Relaxed structures from a DFT study of a vacancy of Sn beside a vacancy of S in free-standing monolayer 1T-SnS2

They can include metastable forms and reference structures, such as a clean host or a free molecule. Learned potentials proposed many of the starting structures, and made any amorphous part.

A slab (S71Sn35, charge +1, net moment 1 μB), relaxed in HSE06:
106
Lattice="21.9573 0 0 -10.9787 19.0156 0 0 0 19" pbc="T T F"
S 20.022 1.162 7.552
S 16.367 1.067 7.831
S 18.122 4.404 7.759
S 7.357 16.731 7.93
S 14.574 4.263 8.006
S 3.624 16.865 8.022
S 12.767 1.054 8.073
S 0.147 4.127 8.095
S 10.957 4.237 8.149
S -1.82 7.429 8.051
S 12.784 7.435 8.141
S 16.419 7.489 8.074
S 9.158 13.641 8.138
S 1.804 13.703 8.141
S 5.478 13.664 8.108
S 9.12 1.053 8.222
S 3.753 4.183 8.22
S 1.857 7.338 8.174
S 5.494 7.364 8.199
S 9.147 7.399 8.188
S 3.646 10.517 8.174
S 7.309 10.52 8.169
S -3.686 10.616 8.175
S -0.004 10.557 8.161
S 10.984 10.593 8.207
S 14.599 10.661 8.211
S -1.865 13.746 8.211
S -0.039 16.893 8.162
S 7.328 4.209 8.25
S -5.541 13.812 8.292
S 12.76 13.906 8.339
S -3.714 16.922 8.294
S 5.433 1.049 8.389
S -7.41 17.017 8.453
S 10.781 17.292 8.65
Sn 19.931 3.189 8.872
Sn 18.394 0.028 8.999
S 1.463 0.93 9.141
Sn 16.448 3.16 9.323
Sn 18.271 6.376 9.439
Sn 5.464 15.847 9.45
Sn 3.7 19.01 9.423
Sn 12.829 3.167 9.525
Sn -0.041 6.296 9.517
Sn 14.637 6.349 9.52
Sn 10.997 6.344 9.615
Sn -5.512 9.546 9.606
Sn -1.845 9.509 9.581
Sn 1.806 9.484 9.622
Sn 5.477 9.484 9.635
Sn 9.155 9.506 9.641
Sn 12.811 9.52 9.639
Sn 7.279 12.618 9.599
Sn -0.015 12.672 9.627
Sn 3.636 12.66 9.59
Sn 9.031 15.669 9.566
Sn 1.822 15.839 9.559
Sn 0.034 19.012 9.6
Sn 7.363 0.001 9.749
Sn 2.049 3.201 9.673
Sn 9.204 3.171 9.663
Sn 3.683 6.337 9.661
Sn 7.349 6.346 9.665
Sn -7.351 12.735 9.725
Sn -3.677 12.695 9.681
Sn 10.986 12.677 9.689
Sn -1.834 15.847 9.676
Sn 5.596 3.169 9.79
Sn -5.511 15.878 9.798
Sn -9.205 15.965 9.936
Sn 3.72 0.039 10.006
S 9.664 17.996 10.311
S 18.462 2.063 10.585
S -1.881 5.095 10.735
S 5.704 18.028 10.729
S 14.744 2.101 10.879
S 16.507 5.214 10.863
S 12.86 5.266 11.004
S -3.661 8.404 10.993
S -0.031 8.378 11.019
S 14.653 8.426 11.04
S 3.681 14.818 10.982
S 7.228 14.783 11.018
S 1.939 17.969 10.974
S 11.072 2.112 11.052
S 1.754 5.203 11.081
S 5.509 5.329 11.144
S 9.193 5.294 11.101
S 3.628 8.425 11.096
S 7.319 8.462 11.097
S 10.99 8.451 11.083
S -5.498 11.617 11.119
S -1.826 11.591 11.078
S 1.822 11.605 11.063
S 5.458 11.607 11.065
S 9.112 11.625 11.087
S 12.794 11.62 11.14
S 0.031 14.787 11.07
S -1.74 17.958 11.125
S 7.434 2.126 11.194
S -3.639 14.782 11.165
S 10.841 14.791 11.156
S 3.797 2.237 11.321
S -7.34 14.811 11.263
S -5.372 17.961 11.298
S -9.065 18.029 11.448

A slab (S71Sn35, charge +1, net moment 1 μB), relaxed in HSE06:
106
Lattice="21.9573 0 0 -10.9787 19.0156 0 0 0 19" pbc="T T F"
S 16.265 1.132 7.823
S -0.014 4.15 7.845
S 3.848 4.331 7.807
S 18.116 4.303 7.768
S -1.853 7.389 7.926
S 1.85 7.395 7.932
S 5.533 1.039 8.025
S 12.742 1.06 8.027
S 7.366 4.245 8.022
S 10.951 4.253 8.047
S 14.541 4.274 7.974
S 16.416 7.436 7.984
S 5.541 7.456 8.004
S -3.667 10.565 8.044
S 0.002 10.56 8.015
S 3.674 10.577 8.047
S 1.833 1.054 8.074
S 9.14 1.054 8.065
S 9.159 7.442 8.078
S 12.77 7.441 8.062
S 7.35 10.62 8.121
S 14.62 10.588 8.098
S -5.498 13.727 8.127
S -1.832 13.724 8.07
S 1.835 13.725 8.061
S 5.517 13.735 8.109
S -3.664 16.887 8.091
S -0.01 16.896 8.071
S 3.651 16.895 8.051
S 7.346 16.895 8.085
S 20.192 0.963 8.159
S 10.973 10.623 8.166
S 12.792 13.755 8.219
S -7.371 16.835 8.198
S 9.194 13.797 8.255
S 11.137 17.296 8.695
Sn 2.066 3.218 9.049
Sn 19.893 3.2 9.034
Sn 18.095 0.141 9.102
Sn -0.005 6.289 9.303
Sn 3.641 0.065 9.449
Sn 5.558 3.173 9.441
Sn 16.352 3.214 9.37
Sn 3.695 6.364 9.375
Sn 18.262 6.353 9.359
Sn -1.822 9.487 9.446
Sn 1.826 9.492 9.446
Sn 7.318 -0.001 9.523
Sn 10.951 -0.001 9.517
Sn 14.564 0.003 9.452
Sn 9.152 3.175 9.509
Sn 12.756 3.183 9.477
Sn 7.331 6.36 9.489
Sn 10.963 6.355 9.527
Sn 14.601 6.366 9.464
Sn -5.486 9.5 9.495
Sn 5.491 9.52 9.509
Sn -3.643 12.663 9.531
Sn 0.003 12.664 9.503
Sn 3.655 12.68 9.524
Sn -1.824 15.835 9.53
Sn 1.818 15.837 9.512
Sn 5.488 15.864 9.526
Sn 9.146 9.524 9.582
Sn 12.804 9.513 9.566
Sn -7.282 12.639 9.6
Sn 7.302 12.681 9.622
Sn -5.457 15.849 9.579
Sn 10.993 12.665 9.705
Sn -9.046 15.716 9.778
Sn 9.143 15.789 9.795
S 11.109 18.339 10.494
S 18.236 2.14 10.71
S -1.827 5.099 10.687
S 1.792 5.119 10.694
S 3.656 2.221 10.834
S 16.476 5.276 10.84
S -0.004 8.344 10.843
S 5.566 18.076 10.835
S 14.621 2.128 10.879
S 5.465 5.293 10.874
S 12.81 5.284 10.942
S -3.628 8.376 10.889
S 3.622 8.394 10.899
S -1.809 11.568 10.945
S 1.818 11.581 10.941
S 7.318 2.133 10.954
S 10.972 2.123 10.961
S 9.134 5.29 10.961
S 7.296 8.444 10.979
S 10.977 8.442 11.011
S 14.662 8.426 10.961
S -5.438 11.562 11.001
S 5.444 11.589 11.004
S -3.624 14.774 11
S 0.005 14.774 10.969
S 3.643 14.813 10.968
S -5.513 17.994 10.972
S -1.834 17.959 10.979
S 1.832 17.971 10.955
S 9.124 11.609 11.086
S 12.858 11.575 11.072
S -7.197 14.713 11.122
S 7.17 14.75 11.117
S 11.083 14.716 11.232
S -8.979 17.945 11.215

A slab (S71Sn35, charge +2), relaxed in HSE06:
106
Lattice="21.9573 0 0 -10.9787 19.0156 0 0 0 19" pbc="T T F"
S 16.301 1.132 7.813
S 3.827 4.306 7.82
S 18.124 4.321 7.772
S -0.009 4.16 7.865
S -1.842 7.401 7.929
S 1.856 7.401 7.935
S 5.51 1.03 8.033
S 9.132 1.048 8.048
S 12.747 1.062 7.995
S 7.352 4.227 8.009
S 10.948 4.241 8.018
S 14.549 4.272 7.952
S 5.531 7.434 7.984
S 9.157 7.41 8.028
S 12.778 7.425 8.024
S 16.423 7.446 7.968
S -3.657 10.579 8.034
S 0.015 10.574 8.01
S 3.687 10.585 8.027
S 7.342 10.577 8.034
S 1.855 13.742 8.046
S 9.219 13.666 7.984
S 3.677 16.91 8.01
S 1.795 1.027 8.125
S 10.995 10.574 8.072
S 14.628 10.591 8.067
S -5.497 13.742 8.117
S -1.822 13.735 8.064
S 5.54 13.755 8.051
S -3.679 16.89 8.087
S -0.002 16.899 8.054
S 7.44 16.919 8.06
S 20.209 1.005 8.212
S 12.805 13.771 8.163
S -7.419 16.843 8.199
S 10.952 17.33 8.736
Sn 18.117 0.204 9.148
Sn 2.046 3.213 9.08
Sn 19.894 3.247 9.066
Sn 0.003 6.308 9.317
Sn 14.572 0.023 9.412
Sn 5.547 3.169 9.447
Sn 16.351 3.241 9.363
Sn 3.691 6.359 9.378
Sn 14.603 6.369 9.442
Sn 18.263 6.377 9.357
Sn -1.812 9.5 9.443
Sn 1.834 9.501 9.441
Sn 9.17 15.633 9.397
Sn 7.315 0.001 9.516
Sn 10.953 0.002 9.491
Sn 3.631 0.071 9.472
Sn 9.148 3.169 9.491
Sn 12.756 3.185 9.45
Sn 7.328 6.345 9.464
Sn 10.965 6.342 9.492
Sn -5.476 9.504 9.478
Sn 5.494 9.506 9.474
Sn 9.151 9.492 9.501
Sn 12.815 9.492 9.519
Sn 7.309 12.639 9.496
Sn -3.63 12.668 9.525
Sn 0.015 12.673 9.498
Sn 3.665 12.683 9.497
Sn -1.817 15.84 9.523
Sn 1.833 15.848 9.493
Sn 5.499 15.878 9.466
Sn -7.265 12.625 9.574
Sn 11.021 12.611 9.57
Sn -5.456 15.846 9.577
Sn -9.027 15.698 9.767
S 11.023 18.288 10.579
S 18.219 2.189 10.739
S -1.827 5.134 10.709
S 1.796 5.137 10.712
S 16.468 5.3 10.834
S 0.006 8.367 10.848
S 5.606 18.064 10.799
S 7.314 2.126 10.949
S 10.977 2.119 10.938
S 14.625 2.128 10.856
S 3.64 2.213 10.857
S 5.467 5.293 10.872
S 9.135 5.29 10.936
S 12.809 5.286 10.916
S -3.627 8.396 10.886
S 3.642 8.415 10.889
S 14.654 8.439 10.937
S 7.309 8.456 10.934
S -1.798 11.581 10.942
S 1.844 11.599 10.93
S 3.706 14.823 10.935
S 7.381 14.856 10.932
S 1.859 17.972 10.924
S 10.973 8.452 10.958
S -5.439 11.565 10.987
S 5.495 11.63 10.95
S 9.135 11.632 10.961
S 12.834 11.591 11.014
S -3.623 14.776 10.996
S 0.031 14.784 10.958
S 10.935 14.765 11.038
S -5.54 17.98 10.972
S -1.83 17.959 10.966
S -7.215 14.688 11.118
S -9.042 17.868 11.228

A slab (S71Sn35, net moment 2 μB), relaxed in HSE06:
106
Lattice="21.9573 0 0 -10.9787 19.0156 0 0 0 19" pbc="T T F"
S 20.075 1.115 7.794
S 18.108 4.369 7.76
S 16.423 1.042 7.949
S 0.056 4.191 7.891
S 3.818 4.279 7.933
S 14.582 4.239 8.007
S -1.846 7.428 7.951
S 1.86 7.392 7.999
S 16.415 7.462 8.01
S 7.344 16.815 7.998
S 3.646 16.878 8.043
S 9.144 1.05 8.116
S 12.788 1.048 8.065
S 5.484 1.051 8.136
S 7.358 4.223 8.097
S 10.973 4.23 8.089
S 5.525 7.415 8.057
S 9.161 7.405 8.1
S 12.788 7.416 8.083
S -3.681 10.594 8.075
S -0.003 10.572 8.053
S 3.663 10.557 8.075
S 7.327 10.56 8.101
S 10.979 10.579 8.135
S 14.612 10.605 8.112
S -1.848 13.741 8.107
S 1.819 13.723 8.083
S 5.49 13.707 8.081
S 9.16 13.702 8.133
S -5.519 13.763 8.147
S -3.687 16.905 8.142
S -0.017 16.894 8.1
S 12.783 13.775 8.184
S -7.377 16.932 8.204
S 10.949 17.047 8.416
S 1.627 1.005 8.475
Sn 19.913 3.207 8.933
Sn 2.049 3.216 9.241
Sn 18.439 0.006 9.288
Sn -0.017 6.306 9.35
Sn 16.433 3.142 9.377
Sn 18.265 6.363 9.375
Sn 12.814 3.159 9.509
Sn 7.341 6.345 9.537
Sn 14.631 6.34 9.483
Sn 3.691 6.354 9.459
Sn -1.836 9.506 9.476
Sn 1.821 9.499 9.492
Sn 5.493 9.509 9.532
Sn 16.452 9.526 9.52
Sn -0.006 12.677 9.536
Sn 3.657 12.679 9.53
Sn 1.835 15.845 9.528
Sn 5.506 15.863 9.485
Sn 0.015 19.008 9.544
Sn 3.699 19.008 9.465
Sn 3.614 0.049 9.627
Sn 7.32 0 9.579
Sn 5.565 3.16 9.555
Sn 9.181 3.164 9.559
Sn 10.987 6.339 9.55
Sn 9.152 9.51 9.568
Sn 12.807 9.512 9.566
Sn -3.673 12.69 9.562
Sn 7.311 12.666 9.556
Sn 10.974 12.676 9.622
Sn 14.617 12.697 9.596
Sn -1.838 15.847 9.571
Sn 9.129 15.801 9.584
Sn -5.525 15.873 9.61
Sn 12.749 15.87 9.684
S 18.388 2.165 10.709
S -1.827 5.117 10.671
S 1.783 5.156 10.806
S 16.501 5.254 10.848
S 9.256 17.988 10.786
S 14.682 2.117 10.915
S -3.642 8.4 10.91
S -0.011 8.37 10.885
S 3.63 8.409 10.949
S 5.593 18.006 10.856
S 7.361 2.124 11.027
S 11.013 2.112 10.995
S 3.701 2.224 10.991
S 5.481 5.302 10.954
S 9.158 5.285 11.002
S 12.835 5.274 10.966
S 7.307 8.443 10.996
S 10.983 8.439 11.013
S 14.655 8.428 10.974
S -5.484 11.605 11.011
S -1.826 11.589 10.973
S 1.821 11.592 10.968
S 5.466 11.598 10.994
S 9.123 11.597 11.034
S 12.814 11.597 11.048
S -3.662 14.791 11.028
S 0.009 14.782 10.994
S 3.671 14.799 10.963
S 7.278 14.774 10.997
S -1.812 17.962 11.016
S 1.875 17.964 10.962
S 10.94 14.735 11.106
S -7.324 14.791 11.08
S -5.493 17.99 11.055
S -9.026 17.911 11.24

A slab (S71Sn35), relaxed in HSE06:
106
Lattice="21.9573 0 0 -10.9787 19.0156 0 0 0 19" pbc="T T F"
S 3.817 4.3 7.726
S -0.006 4.42 7.754
S 18.284 4.173 7.88
S 5.535 7.441 7.911
S -1.873 7.453 7.903
S 1.865 7.465 7.871
S 9.126 1.048 8.009
S 12.825 1.041 8.033
S 7.348 4.213 7.953
S 10.999 4.218 7.991
S 14.666 4.189 8.003
S 9.172 7.414 7.974
S 12.818 7.402 7.987
S 16.46 7.391 7.951
S -3.684 10.591 7.983
S -0.012 10.587 7.959
S 3.676 10.599 7.966
S 7.334 10.596 8.013
S 10.984 10.603 8.039
S 14.633 10.581 8.021
S -1.848 13.744 8.013
S 1.822 13.745 8.014
S -5.509 13.758 8.039
S 5.49 13.763 8.049
S -0.01 16.894 8.024
S 5.369 0.993 8.105
S 1.024 1.274 8.125
S 9.128 13.781 8.135
S 12.811 13.777 8.12
S 10.939 16.801 8.118
S -3.693 16.899 8.057
S 3.673 16.892 8.095
S -7.331 17.002 8.149
S 16.569 0.954 8.198
S 7.299 17.017 8.23
Sn 1.98 3.355 8.99
Sn -1.808 3.316 9.228
Sn 0.007 6.429 9.276
Sn 3.703 6.403 9.298
Sn 5.523 3.15 9.39
Sn 9.162 3.173 9.437
Sn 10.991 6.349 9.428
Sn 14.64 6.331 9.417
Sn -3.67 6.363 9.361
Sn 7.345 6.353 9.387
Sn -1.849 9.543 9.402
Sn 1.842 9.549 9.382
Sn 5.515 9.538 9.419
Sn 16.45 9.526 9.437
Sn -0.011 12.69 9.443
S -0.515 1.243 9.483
Sn 16.475 3.111 9.472
Sn 12.815 3.165 9.46
Sn 9.166 9.537 9.458
Sn 12.805 9.531 9.462
Sn -3.687 12.692 9.463
Sn 3.666 12.686 9.459
Sn 7.345 12.704 9.52
Sn 10.976 12.742 9.538
Sn 14.599 12.714 9.515
Sn -5.527 15.829 9.531
Sn -1.847 15.846 9.48
Sn 1.817 15.84 9.492
Sn -3.659 19.004 9.485
Sn -0.014 19.005 9.463
Sn 3.626 18.995 9.535
Sn 5.492 15.802 9.575
Sn 9.225 15.965 9.649
Sn 12.702 15.991 9.606
Sn -7.277 18.884 9.838
Sn 7.201 18.82 9.996
S 3.502 2.236 10.738
S 1.811 5.206 10.658
S -1.762 5.253 10.766
S 5.452 5.286 10.782
S 16.529 5.265 10.841
S 0.011 8.431 10.81
S 3.645 8.421 10.822
S 7.304 2.139 10.894
S 10.97 2.119 10.901
S 14.63 2.126 10.949
S 18.436 2.159 10.86
S 9.141 5.287 10.867
S 12.825 5.282 10.886
S -3.64 8.422 10.851
S 7.31 8.426 10.868
S 10.984 8.427 10.898
S 14.659 8.42 10.884
S -5.482 11.601 10.916
S -1.831 11.606 10.888
S 1.816 11.599 10.88
S 5.464 11.586 10.911
S -3.651 14.778 10.941
S -0.018 14.777 10.923
S -1.821 17.969 10.927
S 1.768 17.957 10.948
S 9.151 11.583 10.962
S 12.81 11.586 10.96
S 3.61 14.75 10.96
S 7.279 14.741 11.006
S -7.312 14.788 10.976
S 10.984 14.755 11.087
S -5.346 17.947 11.071
S -9.072 17.965 11.117
S 5.256 17.891 11.161
S 8.963 17.827 11.274

A slab (S71Sn35, charge -1, net moment 1 μB), relaxed in HSE06:
106
Lattice="21.9573 0 0 -10.9787 19.0156 0 0 0 19" pbc="T T F"
S 20.037 1.121 7.618
S 18.1 4.378 7.649
S 16.411 1.037 7.838
S 0.061 4.19 7.792
S 14.573 4.243 7.917
S 3.827 4.275 7.881
S -1.848 7.433 7.851
S 1.866 7.387 7.91
S 16.408 7.471 7.927
S 7.333 16.789 7.886
S 3.636 16.867 7.939
S 12.777 1.047 7.978
S 10.964 4.229 8.022
S 5.529 7.409 7.988
S 9.159 7.406 8.04
S 12.783 7.426 8.018
S 3.668 10.547 7.99
S -3.684 10.599 7.996
S -0.001 10.568 7.961
S 7.331 10.555 8.036
S -1.851 13.736 8.034
S 1.818 13.713 7.989
S 5.491 13.69 7.995
S -0.024 16.887 8.016
S 9.126 1.044 8.065
S 7.349 4.211 8.051
S 10.983 10.596 8.095
S 14.603 10.629 8.069
S 9.165 13.69 8.084
S -5.518 13.78 8.116
S -3.7 16.887 8.103
S 5.435 1.022 8.163
S 12.775 13.847 8.228
S -7.385 16.933 8.246
S 10.954 17.002 8.347
S 1.674 1.018 8.373
Sn 19.917 3.197 8.793
Sn 2.059 3.192 9.181
Sn -0.021 6.296 9.248
Sn 7.478 19.002 9.157
Sn 16.437 3.135 9.266
Sn 18.267 6.36 9.277
Sn 12.812 3.156 9.426
Sn 3.691 6.338 9.385
Sn 14.63 6.342 9.401
Sn -1.839 9.505 9.383
Sn 1.819 9.49 9.4
Sn 16.451 9.533 9.448
Sn -0.01 12.675 9.447
Sn 3.657 12.674 9.439
Sn 1.831 15.841 9.432
Sn 5.505 15.862 9.381
Sn 3.699 19.001 9.362
Sn 5.556 3.123 9.526
Sn 9.172 3.155 9.504
Sn 7.338 6.333 9.476
Sn 10.986 6.338 9.483
Sn 5.495 9.501 9.457
Sn 9.158 9.516 9.509
Sn 12.806 9.526 9.516
Sn -3.682 12.695 9.5
Sn 7.316 12.666 9.49
Sn -1.848 15.848 9.503
Sn 9.133 15.804 9.515
Sn -3.683 19 9.545
Sn 0.009 19.001 9.466
Sn -7.342 12.728 9.576
Sn 10.991 12.707 9.602
Sn -5.542 15.885 9.629
Sn -9.214 15.989 9.833
Sn -7.476 19.012 9.764
S 18.404 2.16 10.576
S -1.834 5.11 10.559
S 9.255 18.017 10.638
S 1.764 5.159 10.719
S 16.504 5.243 10.747
S 5.588 18.008 10.741
S 14.693 2.115 10.815
S -3.636 8.385 10.819
S -0.014 8.363 10.787
S 11.027 2.109 10.922
S 5.479 5.302 10.894
S 9.166 5.287 10.94
S 12.841 5.269 10.888
S 3.623 8.404 10.866
S 7.305 8.44 10.929
S 14.66 8.417 10.904
S -1.816 11.575 10.888
S 1.822 11.585 10.875
S 5.458 11.594 10.914
S 0.021 14.774 10.907
S 3.668 14.797 10.864
S 7.257 14.78 10.914
S 1.887 17.961 10.866
S 7.379 2.133 10.994
S 3.677 2.26 10.988
S 10.982 8.431 10.953
S -5.462 11.573 10.955
S 9.114 11.594 10.981
S 12.811 11.579 11.021
S -3.63 14.771 10.985
S -1.774 17.956 10.952
S -7.279 14.722 11.1
S 10.883 14.741 11.11
S -5.405 17.988 11.064
S -8.901 17.85 11.382

A slab (S71Sn35, charge -1, net moment 1 μB), relaxed in HSE06:
106
Lattice="21.9573 0 0 -10.9787 19.0156 0 0 0 19" pbc="T T F"
S 20.036 1.164 7.454
S 18.101 4.398 7.631
S 16.38 1.05 7.779
S 0.096 4.186 7.811
S 14.568 4.238 7.921
S -1.859 7.46 7.875
S 7.37 16.727 7.886
S 12.781 1.051 8.001
S 3.82 4.259 7.972
S 1.883 7.395 7.966
S 16.413 7.492 7.956
S 3.667 10.534 8.042
S -3.695 10.614 8.048
S -0.003 10.583 8.011
S 1.802 13.725 8.035
S 5.509 13.691 8.033
S 3.637 16.871 7.953
S 9.105 1.047 8.131
S 7.339 4.194 8.122
S 10.957 4.229 8.064
S 5.516 7.403 8.05
S 9.166 7.405 8.091
S 12.771 7.434 8.058
S 7.328 10.541 8.082
S 10.988 10.586 8.147
S 14.59 10.659 8.132
S 9.171 13.644 8.088
S -1.857 13.757 8.099
S -0.036 16.885 8.068
S -5.552 13.81 8.208
S -3.727 16.901 8.191
S 5.413 1.017 8.274
S 12.76 13.926 8.346
S -7.454 16.939 8.4
S 1.637 1.016 8.527
Sn 19.942 3.209 8.726
S 10.776 17.323 8.677
Sn 18.45 0.027 8.977
Sn 16.455 3.149 9.238
Sn 2.05 3.207 9.291
Sn -0.029 6.31 9.289
Sn 18.275 6.374 9.292
Sn 12.822 3.158 9.447
Sn 14.637 6.34 9.426
Sn -1.842 9.515 9.429
Sn 5.479 15.862 9.396
Sn 3.708 19.007 9.365
Sn 3.683 6.342 9.458
Sn 7.336 6.332 9.541
Sn 10.99 6.333 9.528
Sn -5.505 9.539 9.497
Sn 1.811 9.494 9.456
Sn 5.484 9.491 9.517
Sn 7.294 12.631 9.529
Sn -0.015 12.68 9.504
Sn 3.644 12.67 9.489
Sn 9.073 15.686 9.508
Sn 1.824 15.845 9.473
Sn 0.013 19.008 9.516
Sn 5.555 3.132 9.62
Sn 9.177 3.158 9.565
Sn 9.156 9.501 9.561
Sn 12.811 9.513 9.57
Sn -3.681 12.7 9.573
Sn -1.849 15.855 9.574
Sn -3.683 19.011 9.638
Sn -7.34 12.727 9.661
Sn 10.998 12.676 9.66
Sn -5.532 15.893 9.734
Sn 3.497 0.02 9.91
Sn -9.161 15.972 10.055
S 9.638 18.064 10.306
S 18.475 2.118 10.496
S -1.859 5.095 10.559
S 5.671 18.022 10.694
S 14.741 2.109 10.808
S 1.758 5.176 10.798
S 16.534 5.217 10.753
S -0.023 8.383 10.84
S 12.849 5.258 10.921
S -3.641 8.386 10.857
S 3.617 8.413 10.933
S 1.807 11.587 10.934
S 3.681 14.825 10.903
S 1.934 17.966 10.897
S 11.052 2.12 10.968
S 5.467 5.309 10.975
S 9.183 5.286 10.999
S 10.985 8.431 11.006
S 14.668 8.422 10.951
S 7.306 8.457 10.991
S -5.476 11.573 11.026
S -1.809 11.577 10.951
S 5.469 11.598 10.972
S 9.096 11.602 11.028
S 0.027 14.782 10.966
S 7.246 14.792 10.953
S -1.771 17.957 11.023
S 7.389 2.138 11.077
S 3.676 2.28 11.105
S 12.813 11.581 11.091
S -3.627 14.783 11.071
S -7.267 14.705 11.238
S 10.819 14.777 11.155
S -5.402 17.986 11.174
S -8.929 17.875 11.546

A slab (S71Sn35), relaxed in HSE06:
106
Lattice="21.9573 0 0 -10.9787 19.0156 0 0 0 19" pbc="T T F"
S 16.251 1.135 7.722
S -0.007 4.139 7.738
S 3.865 4.343 7.708
S 18.116 4.293 7.659
S -1.855 7.378 7.821
S 1.851 7.386 7.831
S 5.548 1.042 7.936
S 12.744 1.061 7.936
S 7.379 4.26 7.938
S 14.541 4.28 7.886
S 16.414 7.433 7.896
S 5.554 7.474 7.926
S -0.004 10.544 7.913
S 20.198 0.932 8.029
S 1.853 1.059 7.985
S 9.149 1.06 7.975
S 10.958 4.268 7.966
S 9.167 7.474 8.027
S 12.766 7.465 8.001
S -3.675 10.554 7.953
S 3.672 10.569 7.961
S 14.613 10.596 8.043
S -1.839 13.712 7.969
S 1.828 13.703 7.959
S -3.655 16.885 8
S -0.017 16.893 7.97
S 3.634 16.88 7.966
S 7.263 16.865 7.97
S 7.369 10.663 8.11
S -5.504 13.716 8.057
S 5.517 13.711 8.054
S -7.348 16.826 8.148
S 10.96 10.681 8.175
S 12.781 13.76 8.221
S 9.188 13.947 8.446
S 11.24 17.311 8.7
Sn 2.084 3.218 8.948
Sn 19.893 3.162 8.907
Sn 18.092 0.076 8.959
Sn -0.006 6.272 9.194
Sn 5.572 3.178 9.35
Sn 16.359 3.19 9.268
Sn 18.265 6.335 9.254
Sn 3.702 6.368 9.279
Sn -1.824 9.476 9.345
Sn 1.827 9.486 9.347
Sn 3.657 0.057 9.366
Sn 9.163 3.182 9.421
Sn 12.765 3.182 9.386
Sn 7.341 6.377 9.415
Sn 14.603 6.365 9.38
Sn 5.495 9.535 9.441
Sn 16.467 9.498 9.415
Sn -3.646 12.658 9.439
Sn 0.002 12.657 9.396
Sn 3.658 12.679 9.447
Sn -1.821 15.83 9.429
Sn 1.813 15.828 9.406
Sn -3.647 19.013 9.433
Sn -0.018 19.012 9.423
Sn 3.592 18.999 9.359
Sn 10.967 6.37 9.459
Sn 12.796 9.537 9.523
Sn 5.5 15.85 9.459
Sn -5.449 15.851 9.504
Sn 9.148 9.558 9.568
Sn -7.292 12.648 9.558
Sn 7.308 12.729 9.646
Sn 10.967 12.732 9.768
Sn -9.051 15.721 9.782
Sn 9.098 15.996 10.162
S 11.198 18.372 10.476
S 18.251 2.103 10.58
S -1.825 5.073 10.568
S 1.793 5.11 10.589
S 3.681 2.235 10.738
S 16.487 5.257 10.739
S -0.008 8.327 10.737
S 14.623 2.125 10.783
S 5.47 5.297 10.782
S -3.622 8.358 10.79
S 3.608 8.376 10.808
S -1.809 11.557 10.842
S 1.8 11.568 10.844
S 5.548 18.085 10.751
S 7.333 2.14 10.862
S 10.978 2.126 10.87
S 9.14 5.289 10.883
S 12.817 5.281 10.858
S 7.287 8.435 10.924
S 14.675 8.412 10.887
S -5.423 11.553 10.926
S -3.606 14.769 10.909
S -0.009 14.765 10.864
S 3.59 14.813 10.876
S -5.469 18.005 10.896
S -1.821 17.959 10.884
S 1.821 17.973 10.862
S 10.985 8.432 10.967
S 5.401 11.551 10.951
S 12.883 11.559 11.05
S 9.111 11.591 11.119
S -7.146 14.723 11.074
S 6.965 14.67 11.176
S -8.881 18.007 11.185
S 11.219 14.687 11.341

A slab (S71Sn35, charge -2), relaxed in HSE06:
106
Lattice="21.9573 0 0 -10.9787 19.0156 0 0 0 19" pbc="T T F"
S 3.841 4.323 7.835
S 18.118 4.324 7.827
S 0.002 4.194 7.859
S -1.856 7.406 7.936
S 1.858 7.405 7.938
S 7.365 4.234 8.044
S 14.591 4.235 8.036
S 5.535 7.436 8.011
S 16.423 7.438 8.007
S -3.67 10.569 8.037
S 0 10.561 8.006
S 3.671 10.567 8.035
S 1.829 13.719 8.048
S 1.787 1.049 8.11
S 5.486 1.04 8.075
S 16.471 1.041 8.064
S 9.154 1.053 8.067
S 12.8 1.053 8.061
S 20.17 1.05 8.101
S 10.977 4.236 8.071
S 9.164 7.42 8.075
S 12.792 7.421 8.073
S 7.33 10.58 8.087
S 10.979 10.592 8.115
S 14.628 10.582 8.089
S -5.488 13.74 8.086
S -1.83 13.72 8.052
S 5.488 13.738 8.078
S 10.981 16.736 8.077
S -7.32 16.912 8.095
S -3.662 16.877 8.064
S -0.002 16.885 8.051
S 3.661 16.876 8.055
S 7.323 16.912 8.085
S 9.139 13.746 8.154
S 12.821 13.747 8.158
Sn 2.054 3.187 9.071
Sn 19.904 3.188 9.065
Sn 0.001 6.293 9.305
Sn 3.695 6.348 9.391
Sn 18.262 6.348 9.385
Sn -1.831 9.499 9.44
Sn 1.832 9.5 9.439
Sn 5.546 3.127 9.47
Sn 16.412 3.127 9.459
Sn 9.161 3.161 9.518
Sn 12.797 3.161 9.513
Sn 7.338 6.349 9.493
Sn 14.62 6.349 9.487
Sn 10.979 6.354 9.528
Sn 5.507 9.526 9.496
Sn 9.159 9.547 9.546
Sn 12.799 9.547 9.547
Sn 16.451 9.526 9.496
Sn -3.677 12.692 9.509
Sn 0 12.676 9.488
Sn 3.678 12.692 9.503
Sn -1.843 15.845 9.506
Sn 1.843 15.845 9.501
Sn 5.545 15.878 9.543
Sn -3.685 18.996 9.502
Sn 0 18.999 9.503
Sn 3.685 18.996 9.491
Sn -7.344 12.722 9.561
Sn 7.345 12.722 9.555
Sn 10.979 12.76 9.584
Sn -5.545 15.878 9.555
Sn -9.238 16.003 9.623
Sn 9.238 16.003 9.618
Sn -7.477 18.999 9.587
Sn 7.476 18.999 9.576
S -1.801 5.134 10.702
S 1.8 5.136 10.706
S 0 8.364 10.838
S 3.641 2.233 10.875
S 18.315 2.231 10.866
S 5.476 5.286 10.883
S 16.482 5.284 10.875
S -3.63 8.396 10.891
S 3.631 8.398 10.893
S -1.819 11.582 10.923
S 1.821 11.583 10.921
S 0.002 14.776 10.944
S 1.817 17.96 10.947
S 7.343 2.13 10.966
S 10.98 2.112 10.967
S 14.616 2.129 10.956
S 9.148 5.287 10.965
S 12.812 5.286 10.961
S 7.308 8.439 10.962
S 10.979 8.441 10.99
S 14.65 8.437 10.96
S -5.462 11.587 10.97
S 5.463 11.59 10.966
S 9.146 11.602 11.022
S 12.81 11.601 11.024
S -7.292 14.766 11.009
S -3.643 14.783 10.966
S 3.645 14.784 10.958
S 7.291 14.768 11.001
S -5.437 17.996 10.974
S -1.813 17.96 10.952
S 5.438 17.996 10.962
S 10.977 14.774 11.099
S -8.94 17.88 11.173
S 8.937 17.881 11.166
